Relaxed point defects in Cu3NbSe2S2 (Cmm2)

Each is one defect in a periodic cell, named by the atoms that it adds and removes. Nearby atoms may have rearranged, and its site needn't be the most stable one. Unless it was free, the lattice is the bulk crystal's, which may come from another functional.

Nb in place of one S atom (Cu18Nb7S11Se12, charge +2, atomic moments summing to 2.4 μB), loosely relaxed in r2SCAN:
48
Lattice="0 8.0042 -5.5685 0 -8.0042 -5.5685 -11.645 4.0021 0" pbc="T T T"
S -3.941 2.155 -9.715
S -0.005 -2.167 -9.618
S -7.806 1.85 -9.636
Cu -1.825 2.053 -8.792
Nb -0.006 0.005 -8.667
Cu -9.786 6.075 -8.741
Cu -1.923 -2.011 -8.388
Cu -9.735 1.976 -8.38
Cu -5.858 2.023 -8.37
Nb -7.773 -0.013 -8.262
Nb -3.883 3.997 -8.303
Cu -5.798 6.028 -8.319
Se -1.952 0.115 -7.199
Se -9.702 4.123 -7.204
Se -1.789 3.919 -7.032
Se -9.849 7.958 -7.032
Se -5.907 -3.989 -6.917
Se -5.721 0.014 -6.934
Se -5.863 4 -6.869
Se -1.819 -4.001 -6.796
Se -9.812 -0.013 -6.796
Se -5.785 8.011 -6.849
Nb -0.021 -6.126 -5.757
Cu -0.02 7.086 -5.83
Cu -0.003 0.123 -5.712
Cu -3.939 -3.947 -5.468
Cu -7.682 0.046 -5.47
Cu -3.807 3.97 -5.475
Cu -7.852 7.982 -5.476
S -11.64 2.2 -4.253
S -11.642 5.957 -4.221
S -3.866 -2.084 -4.055
S -7.693 -1.843 -4.127
S -7.75 1.927 -4.065
S -3.861 5.851 -4.074
S -7.806 6.118 -4.055
S -3.829 2.116 -4.039
Cu -1.839 -2.13 -2.921
Nb -0.007 0.059 -2.892
Cu -9.781 1.922 -2.92
Cu -5.803 2.003 -2.769
Cu -1.847 2.097 -2.829
Cu -5.817 6.001 -2.814
Cu -9.787 6.08 -2.824
Nb -7.754 0.013 -2.734
Nb -3.864 3.994 -2.689
Se -1.946 0.138 -1.294
Se -9.721 4.128 -1.285

Nb in place of one S atom (Cu18Nb7S11Se12, charge +4, atomic moments summing to 0.9 μB), loosely relaxed in r2SCAN:
48
Lattice="0 8.0042 -5.5685 0 -8.0042 -5.5685 -11.645 4.0021 0" pbc="T T T"
S -7.722 1.84 -9.728
S -3.947 2.133 -9.703
S -11.634 2.072 -9.64
Cu -9.614 2.194 -8.614
Cu -1.954 -1.994 -8.435
Cu -5.854 2.019 -8.377
Nb -3.947 4.049 -8.375
Nb -11.596 4.052 -8.429
Nb -7.788 -0.012 -8.334
Cu -2.275 1.973 -8.182
Cu -9.747 6.016 -8.244
Se -1.894 -3.987 -6.967
Se -1.976 -0.005 -7.032
Se -5.955 4.037 -6.951
Se -1.914 4.019 -6.971
Se -9.894 -0.072 -6.864
Se -5.79 0.006 -6.949
Se -9.658 3.94 -6.944
Se -9.833 8.019 -6.944
Cu -0.07 7.635 -5.673
Cu -3.912 -3.981 -5.553
Cu -0.037 0.035 -5.598
Cu -3.926 4.033 -5.555
Cu -7.804 -0.035 -5.529
Cu -7.783 7.96 -5.529
Nb -9.854 -2.192 -5.344
S -3.939 -2.058 -4.156
S -0.127 -1.844 -4.233
S -7.81 1.863 -4.162
S -0.001 1.904 -4.171
S -3.899 2.131 -4.162
S -7.776 -1.947 -4.135
S -3.91 5.914 -4.147
S -7.797 6.121 -4.115
Cu -9.865 1.795 -3.105
Cu -2.008 -1.988 -2.889
Nb -0.043 0.011 -2.857
Cu -5.846 2.008 -2.889
Cu -1.944 2.051 -2.906
Cu -5.843 6.025 -2.858
Cu -5.825 -1.952 -2.808
Nb -7.805 0.033 -2.757
Nb -3.911 4.019 -2.805
Cu -9.735 5.988 -2.848
Se -9.566 3.9 -1.468
Se -5.793 0.027 -1.403
Se -2.016 0.026 -1.421
Se -5.925 4.005 -1.407

Nb in place of one S atom (Cu18Nb7S11Se12, charge -2, atomic moments summing to 2.4 μB), loosely relaxed in r2SCAN:
48
Lattice="0 8.0042 -5.5685 0 -8.0042 -5.5685 -11.645 4.0021 0" pbc="T T T"
S 0.001 -1.922 -9.732
S -7.841 1.894 -9.688
S -3.939 2.147 -9.727
Nb -0.006 0.243 -8.619
Cu -1.937 2.064 -8.589
Cu -9.733 6.098 -8.595
Cu -5.889 2.051 -8.454
Cu -1.859 -1.966 -8.385
Cu -9.781 2.036 -8.383
Nb -3.922 4.014 -8.352
Nb -7.806 0.013 -8.34
Se -5.739 0.037 -7.008
Se -2.023 0.053 -7.033
Se -1.87 3.997 -7.033
Se -9.63 4.071 -7.044
Se -9.776 8.022 -7.035
Se -1.829 -4.03 -6.886
Se -9.8 -0.032 -6.895
Se -5.925 4.043 -6.935
Cu -0.001 -0.027 -5.688
Cu -3.918 -3.985 -5.539
Cu -7.704 0.028 -5.547
Cu -3.856 4.06 -5.541
Cu -7.795 8.043 -5.546
Nb -0.022 -5.641 -4.838
S -11.633 2.054 -4.268
S -3.914 -2.104 -4.163
S -7.727 -1.834 -4.153
S -7.71 1.919 -4.171
S -0.003 1.876 -4.213
S -3.84 2.167 -4.142
S -3.821 5.915 -4.119
S -7.773 6.149 -4.15
Cu -1.929 -2.044 -2.974
Cu -9.691 1.994 -2.968
Cu -5.78 2.043 -2.873
Cu -1.899 2.003 -2.869
Nb -11.643 3.952 -2.915
Cu -9.739 6.009 -2.89
Cu -5.8 6.037 -2.91
Cu -5.814 -1.951 -2.845
Nb -7.723 0.036 -2.788
Nb -3.825 4.034 -2.765
Se -1.999 -0.055 -1.492
Se -9.647 3.971 -1.482
Se -5.722 0.048 -1.363
Se -5.894 4.042 -1.424
Cu -0.01 -0.133 -0.104

Nb in place of one Se atom (Cu18Nb7S12Se11, charge +1, atomic moments summing to 1.7 μB), loosely relaxed in r2SCAN:
48
Lattice="0 8.0042 -5.5685 0 -8.0042 -5.5685 -11.645 4.0021 0" pbc="T T T"
Cu -11.6 3.936 -11.078
S -0.025 -1.941 -9.75
S -7.734 1.916 -9.771
S -3.841 2.112 -9.752
S -11.579 5.727 -9.599
Cu -9.693 6.334 -8.702
Cu -9.655 2.02 -8.557
Cu -1.962 -1.983 -8.499
Cu -5.79 2.021 -8.485
Nb -7.73 0.044 -8.402
Cu -1.911 1.951 -8.427
Nb -3.851 4 -8.405
Nb -11.576 3.818 -8.203
Se -1.858 -3.991 -6.99
Se -9.779 0.004 -6.968
Se -5.716 0.038 -7.017
Se -2.087 -0.026 -7.007
Se -5.895 4.031 -7.024
Se -1.846 4.007 -7.006
Se -9.72 8.061 -7.02
Nb -9.784 2.486 -5.953
Cu -3.862 -4.009 -5.585
Cu -7.751 0.051 -5.599
Cu -0.081 0.176 -5.574
Cu -3.876 4.024 -5.598
Cu -7.709 8.052 -5.592
S -3.853 -2.112 -4.189
S -7.705 -1.802 -4.193
S -7.761 1.999 -4.245
S -11.576 2.114 -4.187
S -3.856 2.139 -4.181
S -3.872 5.91 -4.206
S -7.729 6.165 -4.195
S -0.041 1.933 -4.143
Cu -9.669 5.964 -3.01
Cu -5.772 -1.961 -2.895
Cu -1.953 -1.972 -2.888
Cu -9.662 2.056 -2.887
Cu -5.757 2.056 -2.881
Cu -5.796 6.038 -2.908
Nb -7.679 0.081 -2.828
Cu -1.959 1.992 -2.841
Nb -11.617 4.04 -2.795
Nb -3.859 4.035 -2.835
Se -1.97 -0.018 -1.396
Se -5.681 0.053 -1.433
Se -5.88 4.041 -1.437
Se -9.592 4.067 -1.412

Nb in place of one Se atom (Cu18Nb7S12Se11, charge +3), loosely relaxed in r2SCAN:
48
Lattice="0 8.0042 -5.5685 0 -8.0042 -5.5685 -11.645 4.0021 0" pbc="T T T"
S -0.019 1.819 -9.67
S -3.873 2.128 -9.671
S -7.782 2.133 -9.441
Cu -9.954 1.761 -8.802
Cu -9.778 6.416 -8.742
Cu -1.979 -1.992 -8.459
Cu -1.926 1.997 -8.386
Nb -11.569 3.888 -8.379
Nb -7.69 0.004 -8.311
Cu -5.721 1.923 -8.308
Nb -3.894 4.021 -8.336
Se -5.626 -0.14 -6.989
Se -1.972 -0.029 -7.033
Nb -8.257 2.422 -6.989
Se -1.883 4.015 -6.955
Se -9.775 8.107 -7.018
Se -1.861 -3.973 -6.939
Se -5.957 4.013 -6.898
Se -9.752 0.255 -6.841
Cu -0.007 -7.955 -5.557
Cu -7.617 0.014 -5.572
Cu -7.765 7.955 -5.606
Cu -3.891 -3.984 -5.525
Cu -3.858 3.979 -5.522
Cu -0.302 -0.013 -5.409
S -7.746 2.01 -4.29
S -0.206 6.145 -4.307
S -7.745 -1.78 -4.161
S -0.03 1.898 -4.179
S -3.902 5.879 -4.168
S -7.772 6.15 -4.23
S -3.902 -2.108 -4.11
S -0.048 -1.867 -4.121
S -3.846 2.118 -4.144
Cu -9.662 5.895 -3.058
Cu -9.691 2.09 -2.956
Cu -5.866 5.925 -2.953
Cu -5.829 -1.926 -2.855
Cu -5.8 2.059 -2.935
Cu -1.977 -1.964 -2.814
Nb -0.015 0.036 -2.755
Nb -7.734 0.126 -2.813
Cu -1.936 2.026 -2.831
Nb -3.87 4.01 -2.778
Se -2.034 0.045 -1.367
Se -5.75 0.076 -1.399
Se -5.904 3.991 -1.405
Se -9.595 4.068 -1.424

Nb in place of one Se atom (Cu18Nb7S12Se11, charge +5), loosely relaxed in r2SCAN:
48
Lattice="0 8.0042 -5.5685 0 -8.0042 -5.5685 -11.645 4.0021 0" pbc="T T T"
Cu -0.039 0.023 -11.101
S -7.805 1.94 -9.862
S -0.112 -1.82 -9.757
S -0.141 1.854 -9.74
S -3.918 2.131 -9.622
Cu -9.843 1.761 -8.687
Nb -8.107 4.008 -8.696
Cu -9.85 6.257 -8.694
Cu -5.917 2.013 -8.456
Cu -1.906 -2.007 -8.383
Nb -7.775 -0.039 -8.423
Cu -1.976 1.965 -8.375
Nb -11.487 4.014 -8.372
Nb -3.944 3.993 -8.26
Se -9.812 0.006 -7.058
Se -5.787 0.027 -7.01
Se -1.924 -0.016 -7.014
Se -6.253 4.004 -6.982
Se -1.856 3.987 -6.981
Se -9.81 7.993 -7.048
Se -5.914 -3.993 -6.898
Se -1.869 -3.991 -6.86
Cu -7.801 0.346 -5.689
Cu -7.795 7.602 -5.708
Cu -3.88 -4.003 -5.447
Cu -3.557 3.991 -5.361
Cu -0.358 0.002 -5.341
S -7.815 -1.926 -4.299
S -0.053 -1.884 -4.1
S -0.044 1.88 -4.098
S -7.772 1.97 -4.114
S -3.859 2.123 -4.071
S -3.84 5.882 -4.09
S -7.757 6.026 -4.108
S -3.917 -2.148 -4.046
Cu -5.914 -2.015 -2.884
Cu -9.711 2.051 -2.885
Cu -9.708 5.948 -2.888
Cu -1.987 -1.999 -2.801
Nb -7.778 0.042 -2.847
Cu -5.84 2.049 -2.846
Cu -1.949 2.006 -2.757
Cu -5.826 5.974 -2.85
Nb -0.026 -0.001 -2.713
Nb -3.873 4.007 -2.69
Se -5.786 -0.015 -1.446
Se -9.61 4.006 -1.371
Se -2.052 -0.002 -1.336

Nb in place of one Se atom (Cu18Nb7S12Se11, charge -1, atomic moments summing to 1.7 μB), loosely relaxed in r2SCAN:
48
Lattice="0 8.0042 -5.5685 0 -8.0042 -5.5685 -11.645 4.0021 0" pbc="T T T"
Cu -0.051 0.003 -11.043
S -7.749 1.848 -9.78
S -11.62 2.118 -9.709
S -3.868 2.097 -9.734
S -11.633 5.887 -9.696
Cu -1.914 -1.936 -8.463
Cu -1.937 1.924 -8.453
Cu -5.828 1.958 -8.499
Nb -7.767 -0.045 -8.444
Cu -9.612 2.067 -8.425
Nb -3.907 3.968 -8.371
Cu -9.613 5.931 -8.419
Nb -11.445 4.001 -8.219
Se -1.852 -3.989 -6.988
Se -9.75 0.036 -7.025
Se -5.743 -0.037 -7.048
Se -5.98 3.986 -7.016
Se -1.908 3.969 -6.976
Se -9.747 7.951 -7.024
Se -1.995 -0.013 -6.941
Nb -9.161 3.998 -6.683
Cu -3.856 -4.025 -5.562
Cu -7.748 0.012 -5.622
Cu -3.918 4.02 -5.564
Cu -7.747 7.976 -5.623
Cu -11.536 3.989 -5.532
S -3.861 -2.149 -4.154
S -7.74 -1.864 -4.203
S -7.783 1.943 -4.225
S -3.867 2.131 -4.171
S -3.869 5.896 -4.17
S -7.786 6.05 -4.225
S -11.638 2.12 -4.125
S -11.636 5.855 -4.129
Cu -5.815 -1.99 -2.92
Nb -7.76 0.031 -2.876
Cu -9.699 2.016 -2.863
Cu -5.826 2.044 -2.935
Cu -1.945 1.995 -2.855
Cu -9.7 5.965 -2.858
Cu -5.835 5.96 -2.938
Cu -1.947 -2.028 -2.842
Nb -3.855 4.018 -2.81
Nb -0.025 -0.014 -2.748
Se -5.739 0.023 -1.478
Se -2.05 -0.008 -1.376
Se -9.646 3.99 -1.365
Se -5.887 4.001 -1.425

Nb in place of one Se atom (Cu18Nb7S12Se11, charge -3, atomic moments summing to 1.6 μB), loosely relaxed in r2SCAN:
48
Lattice="0 8.0042 -5.5685 0 -8.0042 -5.5685 -11.645 4.0021 0" pbc="T T T"
Cu -0.06 -0.008 -11.001
S -7.757 1.846 -9.794
S -3.858 2.086 -9.756
S -11.592 2.113 -9.676
S -11.617 5.883 -9.673
Cu -1.895 -1.93 -8.464
Nb -7.789 -0.062 -8.469
Cu -5.827 1.948 -8.527
Cu -1.936 1.911 -8.456
Cu -9.563 2.081 -8.389
Nb -3.931 3.957 -8.368
Cu -9.588 5.949 -8.409
Nb -11.366 4.003 -8.167
Se -5.741 -0.049 -7.074
Se -1.868 -3.993 -6.986
Se -9.755 0.01 -7.02
Se -6.042 3.99 -7.021
Se -9.76 7.997 -7.031
Se -1.949 -0.018 -6.932
Se -1.912 3.954 -6.936
Nb -9.02 4.032 -6.601
Cu -3.865 -4.026 -5.573
Cu -7.743 0.035 -5.641
Cu -3.954 4.021 -5.576
Cu -7.76 7.964 -5.637
Cu -11.471 4.001 -5.492
S -7.796 1.98 -4.271
S -7.817 6.007 -4.278
S -3.861 -2.153 -4.159
S -7.761 -1.855 -4.233
S -3.875 2.131 -4.176
S -3.868 5.895 -4.184
S -0.009 -1.88 -4.11
S 0 1.857 -4.107
Cu -5.843 -1.994 -2.954
Cu -5.845 2.05 -2.962
Cu -5.858 5.947 -2.991
Nb -7.785 0.047 -2.899
Cu -9.698 2.04 -2.87
Cu -1.95 -2.046 -2.806
Cu -1.949 1.997 -2.847
Nb -3.864 4.021 -2.824
Cu -9.703 5.951 -2.84
Nb -0.037 -0.017 -2.725
Se -5.749 0.017 -1.497
Se -2.073 -0.007 -1.355
Se -9.649 3.987 -1.352
Se -5.894 4.004 -1.438

Nb in place of one Se atom (Cu18Nb7S12Se11, charge +2, atomic moments summing to 0.9 μB), loosely relaxed in r2SCAN:
48
Lattice="0 8.0042 -5.5685 0 -8.0042 -5.5685 -11.645 4.0021 0" pbc="T T T"
Cu -11.608 3.954 -11.077
S -7.754 1.916 -9.755
S -0.003 -1.91 -9.73
S -3.849 2.111 -9.748
S -11.589 5.753 -9.607
Cu -9.693 6.332 -8.705
Cu -1.949 -1.972 -8.494
Cu -9.65 2.045 -8.49
Cu -5.802 2.031 -8.48
Nb -7.728 0.036 -8.408
Cu -1.914 1.966 -8.427
Nb -3.855 4.002 -8.403
Nb -11.57 3.855 -8.213
Se -1.854 -3.993 -6.996
Se -9.789 -0.053 -6.969
Se -5.72 0.031 -7.022
Se -2.057 -0.016 -7.007
Se -5.894 4.048 -7.021
Se -1.844 4.008 -6.997
Se -9.716 8.057 -7.016
Nb -9.823 2.322 -5.882
Cu -3.861 -4.011 -5.587
Cu -7.737 0.04 -5.603
Cu -0.037 0.125 -5.576
Cu -3.875 4.047 -5.6
Cu -7.707 8.068 -5.595
S -7.791 2.021 -4.283
S -3.848 -2.11 -4.186
S -7.698 -1.8 -4.186
S -0.028 1.909 -4.163
S -11.612 2.09 -4.164
S -3.852 2.155 -4.199
S -3.862 5.928 -4.205
S -7.706 6.17 -4.218
Cu -9.641 5.915 -3.058
Cu -1.967 -1.972 -2.854
Cu -5.763 -1.94 -2.891
Cu -1.954 1.997 -2.862
Cu -9.672 2.058 -2.872
Cu -5.762 2.072 -2.912
Cu -5.791 6.038 -2.915
Nb -7.696 0.083 -2.837
Nb -11.625 4.041 -2.789
Nb -3.853 4.045 -2.842
Se -5.693 0.088 -1.456
Se -1.976 -0.002 -1.396
Se -5.877 4.043 -1.448
Se -9.602 4.052 -1.408

Nb in place of one Se atom (Cu18Nb7S12Se11, charge +4, atomic moments summing to 2.4 μB), loosely relaxed in r2SCAN:
48
Lattice="0 8.0042 -5.5685 0 -8.0042 -5.5685 -11.645 4.0021 0" pbc="T T T"
Cu -0.065 0.002 -11.093
S -7.758 1.885 -9.843
S -0.11 -1.843 -9.746
S -0.125 1.848 -9.746
S -3.9 2.121 -9.658
Cu -9.825 1.786 -8.694
Cu -9.837 6.239 -8.714
Nb -8.152 3.999 -8.585
Cu -1.924 -2.012 -8.391
Nb -7.77 -0.03 -8.378
Cu -5.869 1.992 -8.449
Cu -1.961 1.979 -8.395
Nb -11.495 4.003 -8.354
Nb -3.926 3.996 -8.311
Se -9.816 0.028 -7.031
Se -5.774 0.014 -6.982
Se -1.945 -0.013 -7.038
Se -6.129 3.997 -6.965
Se -1.883 4.002 -6.977
Se -9.812 7.969 -7.026
Se -5.936 -3.992 -6.92
Se -1.885 -4.01 -6.893
Cu -7.805 0.212 -5.626
Cu -7.791 7.776 -5.624
Cu -3.905 -4 -5.484
Cu -0.351 0.005 -5.372
Cu -3.648 4.005 -5.404
S -7.76 -1.891 -4.27
S -3.909 -2.138 -4.087
S -0.054 -1.881 -4.121
S -7.787 1.927 -4.123
S -0.035 1.879 -4.119
S -3.886 2.124 -4.101
S -3.862 5.89 -4.102
S -7.771 6.071 -4.115
Cu -5.869 -1.997 -2.869
Cu -9.723 2.025 -2.87
Cu -9.712 5.972 -2.867
Cu -1.988 -1.983 -2.817
Nb -7.772 0.029 -2.81
Cu -5.853 2.039 -2.849
Cu -1.959 2.004 -2.811
Cu -5.832 5.99 -2.849
Nb -0.024 -0.001 -2.73
Nb -3.897 4.004 -2.72
Se -5.774 -0.001 -1.422
Se -2.059 0.007 -1.354
Se -9.633 3.997 -1.358

Nb in place of one Se atom (Cu18Nb7S12Se11, charge -2, atomic moments summing to 2.4 μB), loosely relaxed in r2SCAN:
48
Lattice="0 8.0042 -5.5685 0 -8.0042 -5.5685 -11.645 4.0021 0" pbc="T T T"
Cu -0.056 -0.001 -11.012
S -7.759 1.846 -9.785
S -11.596 2.113 -9.688
S -3.861 2.09 -9.744
S -11.619 5.892 -9.682
Cu -1.899 -1.932 -8.462
Nb -7.785 -0.061 -8.467
Cu -5.828 1.944 -8.527
Cu -1.934 1.912 -8.458
Cu -9.574 2.078 -8.384
Nb -3.925 3.961 -8.366
Cu -9.598 5.944 -8.392
Nb -11.383 4.003 -8.182
Se -5.75 -0.045 -7.073
Se -1.854 -3.993 -6.983
Se -9.753 0.003 -7.029
Se -6.017 3.98 -7.032
Se -1.923 3.961 -6.966
Se -9.754 7.998 -7.033
Se -1.976 -0.015 -6.932
Nb -9.068 4.019 -6.615
Cu -3.857 -4.023 -5.562
Cu -7.751 0.004 -5.636
Cu -3.941 4.024 -5.567
Cu -7.755 7.982 -5.637
Cu -11.495 3.983 -5.51
S -7.795 1.96 -4.266
S -7.807 6.028 -4.268
S -3.864 -2.151 -4.152
S -7.763 -1.862 -4.209
S -3.87 2.134 -4.175
S -3.862 5.897 -4.173
S -0.002 -1.881 -4.109
S -11.64 5.846 -4.118
Cu -5.839 2.052 -2.961
Cu -5.848 5.952 -2.975
Cu -5.836 -1.991 -2.939
Nb -7.779 0.047 -2.897
Cu -9.69 2.045 -2.864
Cu -1.947 1.995 -2.852
Cu -9.7 5.949 -2.851
Cu -1.955 -2.034 -2.824
Nb -3.853 4.022 -2.812
Nb -0.036 -0.016 -2.73
Se -5.75 0.025 -1.499
Se -2.062 -0.004 -1.357
Se -9.649 3.993 -1.352
Se -5.892 4.004 -1.441

Nb in place of one Cu atom (Cu17Nb7S12Se12, charge +2), loosely relaxed in r2SCAN:
48
Lattice="0 8.0042 -5.5685 0 -8.0042 -5.5685 -11.645 4.0021 0" pbc="T T T"
S -7.755 1.887 -9.751
S -11.632 2.037 -9.746
S -0.014 1.96 -9.745
S -3.889 2.113 -9.748
Cu -1.976 -1.977 -8.49
Cu -9.663 2.041 -8.47
Cu -5.822 2 -8.451
Cu -1.984 1.958 -8.465
Cu -9.676 5.974 -8.495
Nb -7.754 0 -8.388
Nb -3.892 4.001 -8.386
Nb 0 -0.004 -8.327
Se -1.856 -3.977 -7.014
Se -9.793 0.029 -7.005
Se -5.749 -0.002 -6.992
Se -2.025 -0.015 -6.975
Se -9.621 4.012 -6.976
Se -5.896 4 -6.991
Se -1.854 3.972 -7.005
Se -9.79 7.975 -7.016
Cu -3.872 -3.986 -5.572
Cu -7.769 0.014 -5.576
Cu 0 -0.002 -5.578
Cu -3.876 3.984 -5.576
Cu -7.774 7.984 -5.573
S -3.864 -2.107 -4.161
S -7.745 -1.889 -4.187
S -7.765 1.894 -4.165
S -0.002 1.882 -4.201
S -11.642 2.116 -4.201
S -3.881 2.103 -4.165
S -3.903 5.886 -4.184
S -7.782 6.107 -4.161
Cu -5.813 -2 -2.884
Cu -1.909 -2.049 -2.901
Nb 0 -0.002 -2.872
Cu -9.723 1.951 -2.926
Cu -5.823 1.997 -2.872
Cu -1.921 2.05 -2.929
Cu -5.835 5.996 -2.882
Cu -9.738 6.051 -2.901
Nb -7.749 -0.004 -2.822
Nb -3.897 4.001 -2.821
Se -5.754 -0.004 -1.415
Se -2.103 0.01 -1.443
Se -9.536 3.99 -1.442
Se -5.892 3.999 -1.415
Nb -11.643 4.001 -0.016

Nb in place of one Cu atom (Cu17Nb7S12Se12, charge +1, atomic moments summing to 0.8 μB), loosely relaxed in r2SCAN:
48
Lattice="0 8.0042 -5.5685 0 -8.0042 -5.5685 -11.645 4.0021 0" pbc="T T T"
S -7.756 1.888 -9.747
S -11.634 2.045 -9.716
S -0.014 1.953 -9.717
S -3.89 2.112 -9.747
Cu -1.979 -1.987 -8.469
Cu -5.823 1.999 -8.454
Cu -9.669 5.985 -8.474
Nb -7.76 -0.002 -8.391
Cu -9.658 2.033 -8.448
Cu -1.989 1.966 -8.447
Nb -3.885 4.001 -8.39
Nb -0.001 -0.002 -8.311
Se -1.861 -3.992 -7.007
Se -9.789 0.012 -7.003
Se -5.752 -0.004 -6.995
Se -2.036 -0.016 -6.967
Se -9.61 4.015 -6.968
Se -5.894 4.002 -6.995
Se -1.857 3.986 -7.001
Se -9.785 7.988 -7.007
Cu -3.875 -3.996 -5.576
Cu -7.77 0.006 -5.579
Cu 0 -0.003 -5.577
Cu -3.875 3.992 -5.578
Cu -7.77 7.996 -5.576
S -3.872 -2.114 -4.174
S -7.744 -1.886 -4.183
S -7.761 1.889 -4.175
S -0.004 1.896 -4.209
S -11.642 2.102 -4.208
S -3.884 2.108 -4.175
S -3.902 5.884 -4.181
S -7.773 6.114 -4.175
Cu -5.812 -1.997 -2.888
Cu -1.919 -2.045 -2.921
Nb 0.001 -0.002 -2.881
Cu -9.717 1.956 -2.936
Cu -5.822 1.997 -2.882
Cu -1.928 2.041 -2.937
Cu -9.727 6.045 -2.924
Cu -5.836 5.994 -2.887
Nb -7.754 0 -2.823
Nb -3.892 3.997 -2.822
Se -2.103 0.004 -1.454
Se -9.542 3.995 -1.457
Se -5.75 0.001 -1.42
Se -5.895 3.996 -1.42
Nb 0.001 -0.002 -0.009
